Relaxed structures: F-43m CuI(100) on P42/ncm AuI(001)

2 cells of CuI(100) on 2 of AuI(001), with [001] along [110]; the film is strained by +1.1% and +1.1% in the plane and −1.5% along its normal. The learned potential PET-MAD placed the film on the substrate, for up to three pairs of terminations. DFT then relaxed up to 6 Å on each side of the interface, with the rest of the substrate held and the rest of the film rigid, and the same atoms of each slab alone.

The interface (12 Au, 14 Cu and 26 I atoms), relaxed in r2SCAN+rVV10:
52
Lattice="4.2777 4.2777 0 -4.2777 4.2777 0 0 0 53.76" pbc="T T F"
I 0 2.143 7.423
I 0 6.42 7.423
Au 1.066 1.072 9.587
Au -1.066 3.21 9.589
Au 1.066 5.349 9.587
Au -1.066 7.488 9.589
I -2.139 4.278 11.748
I 2.139 4.278 11.748
I 0 2.139 14.456
I 0 6.417 14.456
Au -1.069 1.069 16.602
Au -3.208 3.208 16.602
Au 1.069 3.208 16.602
Au -1.069 5.347 16.602
I -2.139 4.278 18.748
I 2.139 4.278 18.748
I 0.004 2.11 21.463
I 0.011 6.398 21.463
Au -1.071 3.187 23.604
Au -3.208 5.296 23.613
Au 1.077 5.308 23.602
Au -1.062 7.476 23.614
I 2.076 4.214 25.779
I -2.08 4.269 25.78
Cu 2.144 6.376 27.445
I 0.118 2.096 28.53
I -0.108 6.377 28.53
Cu 0.007 4.237 30.002
Cu 0.007 8.514 30.004
I -2.132 4.231 31.48
I 2.145 4.24 31.48
Cu -2.132 6.374 32.947
Cu 2.146 6.374 32.947
I 0.007 2.096 34.421
I 0.007 6.374 34.421
Cu 0.007 4.235 35.895
Cu 0.007 8.513 35.895
I -2.132 4.235 37.369
I 2.146 4.235 37.369
Cu -2.132 6.374 38.843
Cu 2.146 6.374 38.843
I 0.007 2.096 40.317
I 0.007 6.374 40.317
Cu 0.007 4.235 41.791
Cu 0.007 8.513 41.791
I -2.128 4.235 43.23
I 2.159 4.235 43.294
Cu -2.051 2.119 44.883
Cu -2.047 6.34 44.877
Cu -0.75 4.241 45.561
I 0.085 2 46.338
I 0.082 6.483 46.344

The strained slab of F-43m CuI(100) alone (14 Cu and 14 I atoms), relaxed in r2SCAN+rVV10:
28
Lattice="4.2777 4.2777 0 -4.2777 4.2777 0 0 0 32" pbc="T T F"
I 0.096 2.017 7.027
I -0.089 6.294 7.027
Cu -2.135 2.885 7.806
Cu -0.009 4.149 8.486
Cu 0.027 8.429 8.489
I -2.131 4.223 10.138
I 2.148 4.215 10.075
Cu -2.128 6.367 11.577
Cu 2.15 6.367 11.577
I 0.011 2.09 13.051
I 0.011 6.367 13.051
Cu 0.011 4.228 14.525
Cu 0.011 8.506 14.525
I -2.128 4.228 15.999
I 2.15 4.228 15.999
Cu -2.128 6.367 17.473
Cu 2.15 6.367 17.473
I 0.011 2.09 18.947
I 0.011 6.367 18.947
Cu 0.011 4.228 20.421
Cu 0.011 8.506 20.421
I -2.124 4.228 21.86
I 2.163 4.229 21.924
Cu -2.047 2.112 23.512
Cu -2.043 6.333 23.506
Cu -0.746 4.234 24.19
I 0.089 1.993 24.968
I 0.086 6.476 24.973

The interface (12 Au, 14 Cu and 26 I atoms), relaxed in r2SCAN+rVV10:
52
Lattice="4.2777 4.2777 0 -4.2777 4.2777 0 0 0 56" pbc="T T F"
I 0 2.143 6.812
I 0 6.42 6.812
Au 1.066 1.072 8.976
Au -1.066 3.21 8.977
Au 1.066 5.349 8.976
Au -1.066 7.488 8.977
I -2.139 4.278 11.137
I 2.139 4.278 11.137
I 0 2.139 13.844
I 0 6.417 13.844
Au -1.069 1.069 15.991
Au -3.208 3.208 15.991
Au 1.069 3.208 15.991
Au -1.069 5.347 15.991
I -2.139 4.278 18.137
I 2.139 4.278 18.137
I 0.002 6.417 20.843
I 0.002 2.139 20.876
Au -1.07 3.212 23.022
Au -3.2 5.345 23.021
Au 1.073 5.349 22.988
Au -1.066 7.487 22.988
I 2.144 4.28 25.135
I -2.135 4.279 25.176
I 0.002 2.143 27.905
Cu 0.102 0.83 29.991
Cu 0.109 3.463 29.986
I -2.048 4.289 31.151
I 2.227 4.289 31.158
Cu -2.078 2.153 32.633
Cu -2.07 6.425 32.629
I 0.069 2.15 34.111
I 0.069 6.428 34.111
Cu -4.209 4.289 35.585
Cu 0.069 4.289 35.585
I -2.07 4.289 37.059
I 2.208 4.289 37.059
Cu -2.07 2.15 38.533
Cu -2.07 6.428 38.533
I 0.069 2.15 40.007
I 0.069 6.428 40.007
Cu -4.209 4.289 41.481
Cu 0.069 4.289 41.481
I -2.07 4.289 42.955
I 2.208 4.289 42.955
Cu -2.063 2.155 44.436
Cu -2.065 6.421 44.436
I 0.072 2.158 45.914
I 0.072 6.433 45.91
Cu 0.894 4.298 47.096
Cu 3.521 4.292 47.087
I 2.213 4.299 49.192

The strained slab of F-43m CuI(100) alone (14 Cu and 14 I atoms), relaxed in r2SCAN+rVV10:
28
Lattice="4.2777 4.2777 0 -4.2777 4.2777 0 0 0 34.56" pbc="T T F"
I 0.052 2.148 6.633
Cu 0.062 0.836 8.727
Cu 0.061 3.465 8.724
I -2.077 4.293 9.899
I 2.199 4.291 9.898
Cu -2.078 2.152 11.376
Cu -2.068 6.431 11.378
I 0.064 2.153 12.858
I 0.064 6.431 12.858
Cu -4.213 4.292 14.332
Cu 0.064 4.292 14.332
I -2.075 4.292 15.806
I 2.203 4.292 15.806
Cu -2.075 2.153 17.28
Cu -2.075 6.431 17.28
I 0.064 2.153 18.753
I 0.064 6.431 18.753
Cu -4.213 4.292 20.227
Cu 0.064 4.292 20.227
I -2.075 4.292 21.701
I 2.203 4.292 21.701
Cu -2.067 2.158 23.183
Cu -2.07 6.424 23.183
I 0.068 2.161 24.66
I 0.067 6.436 24.657
Cu 0.889 4.301 25.843
Cu 3.516 4.295 25.834
I 2.209 4.302 27.938
